Relaxed surfaces of CsMgCl3 (P63/mmc)

Miller indices refer to the conventional cell with roughly a = 7.2 Å, c = 6.2 Å. A slab's termination, or an adsorbate's site, needn't be the most stable one. Unless it was free, the lattice is the bulk crystal's, which may come from another functional.

A (10-10) slab (18 Cl, 6 Cs and 6 Mg atoms), relaxed in r2SCAN+rVV10:
30
Lattice="6.1239 0 0 0 7.1878 0 0 0 32.9795" pbc="T T F"
Cl 4.593 0 8.286
Cs 4.593 3.594 8.393
Cl 1.531 1.726 9.264
Cl 1.531 5.462 9.264
Mg 0.006 0 10.213
Mg 3.055 0 10.213
Cl 4.593 1.695 11.253
Cl 4.593 5.493 11.253
Cl 1.531 0 12.193
Cs 1.531 3.594 12.351
Cs 4.593 0 14.406
Cl 4.593 3.594 14.522
Cl 1.531 1.889 15.507
Cl 1.531 5.298 15.507
Mg 0 3.594 16.49
Mg 3.062 3.594 16.49
Cl 4.593 1.889 17.472
Cl 4.593 5.298 17.472
Cl 1.531 3.594 18.457
Cs 1.531 0 18.573
Cs 4.593 3.594 20.629
Cl 4.593 0 20.786
Cl 1.531 1.695 21.727
Cl 1.531 5.493 21.727
Mg 3.068 0 22.767
Mg 6.117 0 22.767
Cl 4.593 1.726 23.716
Cl 4.593 5.462 23.716
Cs 1.531 3.594 24.586
Cl 1.531 0 24.693

A (21-30) slab (30 Cl, 10 Cs and 10 Mg atoms), relaxed in r2SCAN+rVV10:
50
Lattice="6.1239 0 0 0 19.0171 0 0 0 29.5093" pbc="T T F"
Cl 4.593 0.71 8.211
Cl 1.531 17.729 8.61
Cs 4.593 3.975 9.389
Cl 1.531 1.999 9.705
Mg 0 0.035 9.958
Mg 3.062 0.035 9.958
Cl 4.593 7.462 10.539
Cl 4.593 17.085 10.472
Cl 1.531 5.528 10.862
Cs 1.531 15.261 10.906
Cl 4.593 1.29 11.554
Cs 4.593 10.688 11.812
Cl 1.531 18.453 11.931
Cl 1.531 8.776 12.051
Mg 0.01 6.789 12.345
Mg 3.052 6.789 12.345
Cl 4.593 4.869 12.754
Cl 4.593 14.193 12.877
Cs 1.531 2.728 13.171
Cl 1.531 12.304 13.249
Cl 4.593 8.049 13.896
Cs 4.593 17.777 13.917
Cl 1.531 6.142 14.212
Cl 1.531 15.509 14.375
Mg 0 13.584 14.755
Mg 3.062 13.584 14.755
Cl 4.593 11.659 15.134
Cl 4.593 2.009 15.298
Cl 1.531 0.101 15.613
Cs 1.531 9.39 15.593
Cs 4.593 5.423 16.339
Cl 4.593 14.863 16.261
Cl 1.531 12.974 16.632
Cl 1.531 3.281 16.755
Mg 3.072 1.361 17.164
Mg 6.114 1.361 17.164
Cl 4.593 18.391 17.459
Cl 4.593 8.715 17.578
Cs 1.531 16.479 17.697
Cl 1.531 6.861 17.956
Cl 4.593 2.622 18.648
Cs 4.593 11.906 18.603
Cl 1.531 0.688 18.97
Cl 1.531 10.082 19.038
Mg 0 8.116 19.551
Mg 3.062 8.116 19.551
Cl 4.593 6.151 19.805
Cs 1.531 4.175 20.12
Cl 4.593 9.438 20.899
Cl 1.531 7.44 21.298

A (11-20) slab (18 Cl, 6 Cs and 6 Mg atoms), relaxed in r2SCAN+rVV10:
30
Lattice="6.1239 0 0 0 12.4496 0 0 0 26.9757" pbc="T T F"
Cl 1.531 5.209 8.222
Cl 4.593 7.24 8.222
Mg 0 6.225 9.802
Mg 3.062 6.225 9.802
Cl 4.593 4.219 9.93
Cl 1.531 8.231 9.93
Cs 1.531 2.325 10.026
Cs 4.593 10.125 10.026
Cl 1.531 5.282 11.615
Cl 4.593 7.168 11.615
Cl 4.593 0.959 11.764
Cl 1.531 11.49 11.764
Mg 0 0 13.488
Mg 3.062 0 13.488
Cl 1.531 1.964 13.488
Cs 4.593 4.233 13.488
Cs 1.531 8.217 13.488
Cl 4.593 10.485 13.488
Cl 4.593 0.959 15.212
Cl 1.531 11.49 15.212
Cl 1.531 5.282 15.361
Cl 4.593 7.168 15.361
Cs 1.531 2.325 16.95
Cl 4.593 4.219 17.045
Cl 1.531 8.231 17.045
Cs 4.593 10.125 16.95
Mg 0 6.225 17.174
Mg 3.062 6.225 17.174
Cl 1.531 5.209 18.753
Cl 4.593 7.24 18.753

A (11-21) slab (24 Cl, 8 Cs and 8 Mg atoms), relaxed in r2SCAN+rVV10 with the first 15 atoms held:
40
Lattice="9.4428 0 0 1.2359 9.3616 0 0 0 28.698" pbc="T T F"
Mg 1.986 1.741 12.064
Cl 4.276 1.132 12.839
Cs 9.686 5.732 12.839
Cl 2.229 8.924 12.759
Cl 6.261 4.181 12.92
Mg 3.972 3.482 13.614
Cl 1.682 2.782 14.309
Cs 7.7 1.232 14.389
Cl 3.667 5.832 14.389
Cl 6.95 7.401 14.469
Mg 5.957 5.223 15.164
Cl 4.964 3.044 15.859
Cl 8.247 4.613 15.939
Cs 4.215 9.213 15.939
Cl 10.233 7.663 16.019
Cl 8.406 0.476 8.327
Cl 6.391 8.52 8.264
Cs 0.886 3.642 8.462
Mg 8.397 7.716 9.109
Cl 7.682 5.448 9.481
Cl 1.377 6.996 9.617
Cl 2.274 0.758 9.836
Cs 5.81 2.227 9.86
Mg 1.247 9.323 10.472
Cs 5.007 7.171 11.214
Cl 9.125 2.353 11.349
Cl 2.997 3.939 11.345
Cl 8.405 8.688 11.351
Mg 7.936 6.973 16.765
Cs 2.18 4.778 17.406
Cl 5.64 6.229 17.395
Cl 0.296 1.581 17.49
Cl 7.684 9.335 17.535
Mg 9.931 8.685 18.36
Cs 6.733 3.204 18.932
Cl 8.963 6.515 18.965
Cl 2.859 8.125 18.979
Mg 1.385 1.041 19.576
Cl 3.188 2.407 19.796
Cl 8.7 0.664 20.531

A (10-10) slab (24 Cl, 8 Cs and 8 Mg atoms), relaxed in r2SCAN+rVV10 with the first 16 atoms held:
40
Lattice="6.1239 0 0 0 7.1878 0 0 0 39.2043" pbc="T T F"
Cl 1.531 1.89 15.506
Cl 1.531 5.298 15.506
Mg 0 3.594 16.49
Mg 3.062 3.594 16.49
Cl 4.593 1.89 17.474
Cl 4.593 5.298 17.474
Cl 1.531 3.594 18.457
Cs 1.531 0 18.565
Cs 4.593 3.594 20.64
Cl 4.593 0 20.747
Cl 1.531 1.704 21.731
Cl 1.531 5.484 21.731
Mg 0 0 22.715
Mg 3.062 0 22.715
Cl 4.593 1.704 23.698
Cl 4.593 5.484 23.698
Cl 4.593 0 8.286
Cs 4.593 3.594 8.393
Cl 1.531 1.726 9.264
Cl 1.531 5.462 9.264
Mg 0.006 0 10.213
Mg 3.055 0 10.213
Cl 4.593 1.695 11.253
Cl 4.593 5.493 11.253
Cl 1.531 0 12.193
Cs 1.531 3.594 12.351
Cs 4.593 0 14.406
Cl 4.593 3.594 14.522
Cl 1.531 0 24.682
Cs 1.531 3.594 24.798
Cs 4.593 0 26.853
Cl 4.593 3.594 27.011
Cl 1.531 1.899 27.952
Cl 1.531 5.289 27.952
Mg 3.068 3.594 28.991
Mg 6.117 3.594 28.991
Cl 4.593 1.868 29.941
Cl 4.593 5.32 29.941
Cs 1.531 0 30.811
Cl 1.531 3.594 30.918
